Relaxed structures: amorphous Sn73Zr27 oxide

A learned potential made each cell by melting and quenching, and DFT then relaxed it at 0 K.

A cell of the glass, with its volume free (O66Sn24Zr9), relaxed in r2SCAN+rVV10:
99
Lattice="10.9491 0 0 0 10.9491 0 0 0 10.9491" pbc="T T T"
O 0.686 5.22 0.031
O 6.581 6.501 0.399
Zr 2.887 1.217 0.49
O 10.125 2.519 0.521
O 3.689 10.249 0.53
O 5.135 2.413 0.611
O 3.975 5.212 0.649
O 6.736 10.226 0.66
O 1.125 0.361 0.794
Sn 4.661 7.07 0.828
Sn 10.114 4.448 0.958
O 10.193 9.6 1.155
Sn 10.11 0.656 1.304
O 2.661 3.145 1.257
Zr 1.598 9.284 1.269
O 0.493 7.42 1.481
O 8.388 4.966 1.575
O 2.963 7.688 1.782
O 8.004 8.348 1.865
Zr 4.496 3.715 2.061
O 8.256 0.85 2.396
Zr 7.451 6.459 2.552
O 5.517 7.421 2.577
Sn 7.302 10.035 2.641
O 0.309 4.751 2.672
Sn 1.647 6.37 2.718
O 2.789 0.369 2.758
O 5.832 4.924 2.897
O 10.688 1.361 3.083
O 3.171 5.177 3.388
O 0.692 9.561 3.383
O 5.562 10.094 3.406
O 4.347 2.451 3.849
O 9.155 6.712 3.81
Sn 1.191 0.428 4.131
Sn 4.299 0.39 4.087
O 8.805 9.928 4.11
Sn 4.815 6.289 4.231
Sn 8.976 1.116 4.358
O 1.61 2.404 4.384
O 9.152 3.105 4.355
Zr 10.934 3.763 4.398
Sn 10.152 8.403 4.399
O 0.971 7.176 4.466
O 6.753 6.637 4.659
O 3.824 7.908 4.747
O 7.276 1.259 5.275
Sn 3.158 3.368 5.263
O 2.653 10.544 5.328
O 10.628 0.753 5.625
O 1.531 4.44 5.698
O 4.48 4.778 5.71
Sn 2.212 8.448 5.696
Sn 8.291 5.982 5.822
O 10.123 5.096 5.904
O 4.929 0.426 5.958
O 8.929 7.892 6.075
O 0.317 9.129 6.111
O 7.321 4.409 6.435
O 2.838 2.133 6.862
O 2.302 6.807 6.909
Sn 6.726 0.843 7.089
Sn 0.719 5.609 7.1
O 8.401 10.491 7.211
Zr 3.609 0.163 7.449
Sn 5.627 4.627 7.413
Sn 10.522 10.618 7.415
O 5.5 2.504 7.476
O 3.209 9.108 7.511
O 5.205 6.545 7.731
Sn 8.388 8.507 7.899
O 1.451 0.245 7.964
O 7.912 6.562 8.034
Sn 1.247 2.253 8.134
O 10.207 1.738 8.211
O 5.554 10.48 8.153
O 10.723 6.751 8.317
O 1.131 4.189 8.438
Sn 3.591 7.35 8.423
O 10.008 9.237 8.877
O 3.974 4.011 8.967
O 7.171 1.592 9.144
O 6.503 4.353 9.299
O 7.244 8.935 9.497
O 4.113 0.935 9.556
Sn 5.389 2.629 9.556
O 2.378 6.378 9.64
Sn 8.976 2.215 9.737
Sn 7.77 5.809 9.905
O 1.909 2.339 9.988
O 9.118 4.26 9.962
O 4.561 8.159 10.072
Zr 0.379 7.196 10.154
Zr 5.331 10.084 10.207
Zr 2.478 4.362 10.321
O 1.457 8.826 10.331
O 9.095 0.36 10.531
O 9.22 7.164 10.569
Sn 8.624 9.173 10.927

A cell of the glass, with its volume free (O66Sn24Zr9), relaxed in r2SCAN+rVV10:
99
Lattice="10.9256 0 0 0 10.9256 0 0 0 10.9256" pbc="T T T"
O 2.269 0.211 0.17
O 7.312 0.469 0.263
O 2.697 8.267 0.342
O 6.6 6.958 0.375
O 4.854 9.534 0.405
O 1.076 5.427 0.674
O 2.414 2.821 0.799
Sn 7.448 5.149 0.938
Zr 4.609 7.498 0.879
O 4.931 1.59 1.083
O 7.8 3.083 1.172
O 0.39 9.21 1.343
Zr 1.247 7.335 1.363
Sn 8.855 1.442 1.631
Sn 0.768 3.726 1.65
O 9.824 6.988 1.664
Sn 5.957 10.639 1.652
Zr 0.97 0.186 1.841
Sn 9.27 8.954 1.827
O 3.173 6.563 2.069
O 10.823 2.014 2.151
Sn 3.749 2.653 2.425
O 4.937 4.255 2.383
O 7.261 9.143 2.377
O 9.725 10.806 2.432
O 7.11 1.013 2.848
O 7.729 5.394 2.827
O 2.646 1.021 2.862
O 5.431 7.322 2.971
O 10.644 4.738 3.104
O 2.239 3.926 3.204
Sn 4.374 5.753 3.538
O 1.077 7.188 3.5
O 5.021 10.233 3.505
Sn 9.302 6.351 3.561
O 1.324 10.183 3.655
O 9.66 8.432 3.836
Sn 6.507 8.5 4.209
O 4.52 1.969 4.29
Zr 1.279 5.298 4.408
Zr 3.067 0.033 4.671
Sn 6.254 0.611 4.659
Sn 0.565 8.709 4.708
O 7.754 7.035 4.904
O 3.075 6.089 5.019
O 5.568 4.931 5.074
O 10.385 6.154 5.28
O 7.251 9.971 5.282
O 2.682 8.959 5.393
O 6.759 2.253 5.66
Sn 4.959 3.217 5.896
O 5.401 7.658 5.866
O 1.793 0.756 5.968
O 0.968 4.29 6.134
O 4.785 0.147 6.151
Sn 6.721 6.081 6.316
O 8.132 4.628 6.463
O 0.125 9.291 6.55
O 3.191 3.124 6.601
Sn 3.482 7.606 6.669
Sn 10.108 4.875 6.864
O 1.651 6.887 7.353
Zr 7.691 2.662 7.467
O 9.723 3.002 7.54
O 4.027 5.768 7.456
Sn 1.011 0.174 7.622
O 5.942 3.783 7.699
Sn 2.34 4.6 7.663
O 7.203 0.641 7.872
O 9.814 6.327 8.146
Zr 5.33 10.645 8.074
O 10.022 0.509 8.209
Sn 0.061 8.005 8.188
O 6.631 6.416 8.328
O 4.031 8.82 8.255
O 9.08 8.745 8.481
O 3.274 0.247 8.622
O 0.622 4.478 8.678
O 1.305 1.827 8.901
O 1.164 9.573 8.905
Sn 5.081 5.141 9.092
O 6.659 9.379 9.073
O 3.441 3.842 9.258
Zr 8.47 10.566 9.334
O 5.156 1.496 9.393
Sn 10.305 2.267 9.397
O 8.086 2.5 9.451
Sn 7.692 7.638 9.653
Sn 2.925 9.601 9.89
Zr 3.132 1.904 9.982
Sn 10.591 5.53 10.102
O 0.352 7.374 10.126
O 4.224 6.478 10.203
O 8.61 5.78 10.333
O 6.058 4.255 10.622
Sn 6.466 2.282 10.711
O 9.832 0.837 10.786
O 10.358 3.622 10.888
O 8.582 9.061 10.878

A cell of the glass, with its volume free (O68Sn25Zr9), relaxed in r2SCAN+rVV10:
102
Lattice="11.0158 0 0 0 11.0158 0 0 0 11.0158" pbc="T T T"
O 8.545 1.47 0.121
O 7.067 3.753 0.215
O 5.101 1.874 0.453
O 3.562 10.419 0.616
O 5.131 5.756 0.754
Zr 3.007 8.567 0.769
O 5.295 8.339 0.974
O 0.929 8.584 1.055
O 6.68 10.797 1.141
Sn 9.997 0.396 1.198
Sn 8.887 6.275 1.151
O 10.611 2.386 1.262
Zr 1.484 3.063 1.251
O 9.229 9.493 1.284
Sn 8.445 2.882 1.539
O 3.842 3.68 1.617
O 2.584 1.538 2.152
O 7.494 7.339 2.183
Sn 4.674 1.853 2.438
Sn 5.507 6.919 2.426
Zr 7.332 9.483 2.421
O 8.455 4.586 2.544
O 10.226 6.786 2.494
O 0.339 10.734 2.599
O 6.547 2.68 2.663
O 3.419 6.771 2.663
Sn 10.586 8.708 2.692
O 8.962 1.229 2.829
O 1.551 4.256 2.768
O 2.75 9.133 2.914
Sn 3.388 4.734 3.347
Sn 2.223 11 3.282
O 4.277 0.231 3.591
O 5.449 5.243 3.576
O 5.837 8.484 3.679
O 8.985 9.548 3.786
Sn 7.06 4.089 4.04
O 6.847 10.87 4.039
O 4.122 2.914 4.182
Sn 2.541 7.723 4.445
O 0.634 8.492 4.396
Sn 8.667 0.388 4.708
O 2.714 5.751 4.941
Sn 5.233 9.975 4.905
O 2.13 0.931 5.135
O 7.879 2.523 5.125
O 7.618 5.405 5.395
O 10.82 4.672 5.45
O 3.674 8.879 5.568
O 10.394 10.686 5.718
Sn 3.848 2.003 6.004
O 9.116 7.454 5.977
O 5.119 0.475 6.347
Sn 10.753 8.525 6.342
O 1.448 7.311 6.416
O 6.524 9.246 6.357
Zr 1.373 5.21 6.524
Sn 9.302 5.346 6.507
O 5.311 6.27 6.557
Sn 1.007 0.44 6.732
O 5.504 3.229 6.656
O 2.922 3.676 6.671
Zr 6.981 7.228 6.722
O 8.177 0.585 6.836
Sn 7.319 2.406 7.09
O 1.324 9.582 7.19
Sn 4.509 4.803 7.621
O 8.702 3.737 7.716
O 10.697 6.095 7.75
O 2.61 1.29 7.776
O 10.811 1.282 8.049
O 2.931 5.975 7.965
O 7.987 6.099 8.017
Sn 5.844 10.05 8.057
O 0.685 3.997 8.169
Zr 2.627 8.051 8.204
O 9.99 9.086 8.281
O 3.889 9.655 8.256
Sn 9.391 10.985 8.498
O 6.283 8.134 8.643
Sn 2.045 2.931 8.987
O 6.92 2.499 9.072
O 3.927 3.518 9.214
O 5.736 5.209 9.247
O 7.564 10.621 9.211
O 5.162 0.432 9.323
O 1.157 7.275 9.431
Sn 7.806 4.638 9.475
Zr 0.13 5.537 9.654
Zr 3.19 0.059 9.812
O 1.936 9.502 9.837
O 3.738 7.591 10.06
Sn 11.014 8.77 10.225
Sn 5.698 7.151 10.307
O 10.445 10.734 10.326
Sn 6.68 0.946 10.539
O 2.061 1.655 10.492
O 1.506 4.31 10.629
O 9.507 4.63 10.698
O 7.528 6.378 10.665
O 10.036 7.09 10.655
Zr 5.038 3.916 10.948

A cell of the glass, with its volume free (O66Sn24Zr9), relaxed in r2SCAN+rVV10:
99
Lattice="10.9299 0 0 0 10.9299 0 0 0 10.9299" pbc="T T T"
O 2.628 5.248 0.222
O 8.583 5.724 0.222
Zr 4.714 4.581 0.252
O 9.875 8.307 0.508
O 8.141 10.914 0.486
O 3.612 2.774 0.555
Zr 10.327 6.395 0.659
O 2.012 9.087 0.772
Zr 3.288 7.301 0.868
Sn 8.095 8.998 0.902
Sn 1.795 3.525 1.229
O 6.48 3.885 1.219
Sn 2.431 10.854 1.524
O 0.176 4.635 1.724
O 6.364 8.535 1.681
O 4.389 5.765 2.023
O 1.4 1.637 2.08
O 1.451 7.016 2.235
O 3.995 0.208 2.667
O 9.814 6.666 2.818
O 3.668 8.334 2.758
O 8.798 3.859 2.912
O 8.696 9.613 2.922
O 2.276 4.297 3.068
Sn 6.835 3.603 3.248
O 1.275 10.119 3.171
Zr 5.561 8.543 3.44
O 6.764 1.555 3.521
Zr 0.616 5.595 3.479
O 4.802 3.08 3.572
Sn 1.926 8.313 3.771
Zr 0.723 0.986 3.946
Sn 3.979 4.973 3.89
O 9.638 1.267 4.063
O 7.236 7.587 4.147
Zr 4.751 1.098 4.211
O 5.972 5.27 4.213
Sn 9.192 8.078 4.176
Sn 7.945 0.108 4.299
O 6.054 10.253 4.309
O 0.661 3.015 4.592
O 2.532 6.408 4.645
Sn 9.565 3.322 4.658
O 0.197 7.709 4.849
O 2.609 1.396 4.947
O 7.674 3.56 5.208
O 10.502 5.139 5.276
O 4.936 7.409 5.322
O 2.65 9.103 5.496
O 9.006 9.748 5.573
Sn 6.705 6.472 5.773
O 0.542 0.271 5.913
O 3.551 4.175 5.903
O 8.714 7.068 6.059
O 4.494 0.219 6.207
Sn 1.896 3.099 6.193
O 7.66 0.9 6.321
Sn 3.319 7.451 6.524
O 9.678 2.542 6.556
Sn 2.514 10.856 6.636
Sn 10.639 6.585 6.654
Sn 9.731 0.459 6.883
O 6.574 4.899 6.994
O 5.607 2.524 7.053
Zr 7.665 3.078 7.175
O 1.561 6.779 7.318
O 2.3 1.764 7.616
O 6.578 7.366 7.64
Sn 5.83 0.588 7.75
O 0.951 4.205 7.656
Sn 4.824 4.277 7.672
O 3.907 6.05 7.889
O 3.865 8.695 8.047
Zr 8.286 8.403 8.148
O 1.504 9.993 8.099
O 9.969 7.377 8.31
O 6.475 9.784 8.341
O 9.156 10.244 8.45
O 8.759 4.153 8.601
O 10.385 1.453 8.694
O 7.362 1.665 8.8
Sn 2.063 5.619 9.048
O 4.391 0.73 9.098
O 3.441 3.895 9.07
Sn 10.597 3.445 9.155
Sn 5.479 8.148 9.259
Sn 2.956 1.962 9.617
O 6.004 4.13 9.577
Sn 2.529 9.366 9.64
Sn 8.84 0.846 9.864
O 0.193 5.314 9.882
O 2.075 7.39 9.996
O 7.454 8.168 10.015
O 1.218 2.851 10.313
O 4.833 6.513 10.445
O 2.212 0.336 10.515
Sn 7.781 4.07 10.532
O 9.232 2.698 10.741
O 4.274 8.98 10.662

A cell of the glass, with its volume free (O66Sn24Zr9), relaxed in r2SCAN+rVV10:
99
Lattice="10.6611 0 0 0 10.6611 0 0 0 10.6611" pbc="T T T"
O 9.855 2.836 0.283
Sn 0.741 6.491 0.388
O 6.994 4.732 0.606
Sn 3.996 7.716 0.553
O 4.726 3.355 0.828
O 6.988 1.974 0.859
O 7.813 8.953 0.972
O 9.62 5.672 1.144
O 4.148 5.797 1.066
O 2.189 8.935 1.161
Zr 1.227 2.904 1.372
O 4.942 0.388 1.533
O 2.151 1.001 1.547
O 1.615 4.973 1.502
Zr 8.849 1.427 1.578
O 10.512 7.903 1.667
O 10.163 10.444 1.777
Sn 6.351 9.68 2.096
Sn 6.251 3.529 2.229
O 5.008 8.176 2.308
O 10.456 2.412 2.64
O 8.137 3.085 2.612
O 2.86 3.079 2.719
Sn 3.361 5.034 2.81
Zr 0.913 9.448 2.811
Sn 9.339 6.735 2.914
O 7.699 0.234 2.967
Zr 3.645 1.179 3.09
O 5.322 4.905 3.373
O 7.881 5.347 3.422
O 2.77 6.885 3.429
O 2.872 9.911 3.531
O 5.507 2.099 3.658
O 10.532 5.382 3.877
Sn 9.294 3.741 4.089
O 5.54 9.936 4.103
O 8.108 7.678 4.221
O 0.058 7.962 4.184
Sn 4.081 8.4 4.202
O 0.497 10.509 4.631
Sn 6.75 0.821 4.688
O 2.402 4.685 4.83
O 2.762 1.446 4.905
O 8.385 1.948 4.891
O 0.028 2.774 5.117
Zr 6.893 5.93 5.08
Zr 1.386 6.452 5.11
O 5.101 7.049 5.359
O 2.504 8.272 5.541
Sn 9.914 0.979 5.741
Sn 1.855 2.945 5.808
O 8.369 4.554 5.841
Sn 9.359 8.235 5.858
O 8.455 10.081 5.96
O 5.271 4.527 6.075
Sn 2.008 10.261 6.128
O 10.403 6.48 6.46
O 3.96 10.466 6.489
O 6.285 1.338 6.607
O 7.837 7.086 6.65
O 0.391 8.942 6.933
O 0.988 1.177 6.962
O 2.178 6.064 7.127
Sn 4.318 6.117 7.11
Sn 5.194 2.894 7.206
O 3.183 3.069 7.309
O 0.577 3.783 7.343
Sn 9.486 5.022 7.483
O 9.148 1.264 7.568
O 6.259 9.029 7.672
O 3.819 7.823 7.971
O 6.048 5.766 8.132
Zr 7.668 10.634 8.143
Sn 1.668 7.86 8.285
Sn 4.471 9.77 8.265
O 2.321 9.76 8.499
Sn 7.088 7.416 8.607
O 8.923 3.51 8.708
Sn 1.979 4.279 8.695
O 3.772 5.021 8.893
O 8.482 8.914 8.872
O 6.021 0.385 9.135
Zr 10.36 1.81 9.095
O 5.776 3.164 9.071
O 8.574 6.061 9.058
O 0.388 5.282 9.446
O 3.603 1.171 9.557
O 0.144 7.976 9.704
O 1.483 2.769 9.91
O 0.483 0.158 10.023
O 8.744 0.591 10.032
Sn 5.336 5.028 10.146
O 2.439 6.98 10.052
O 5.786 7.116 10.239
O 4.246 9.419 10.267
Sn 8.778 4.532 10.425
Sn 5.293 1.649 10.499
Sn 2.426 10.517 10.496
Zr 9.579 9.355 10.627
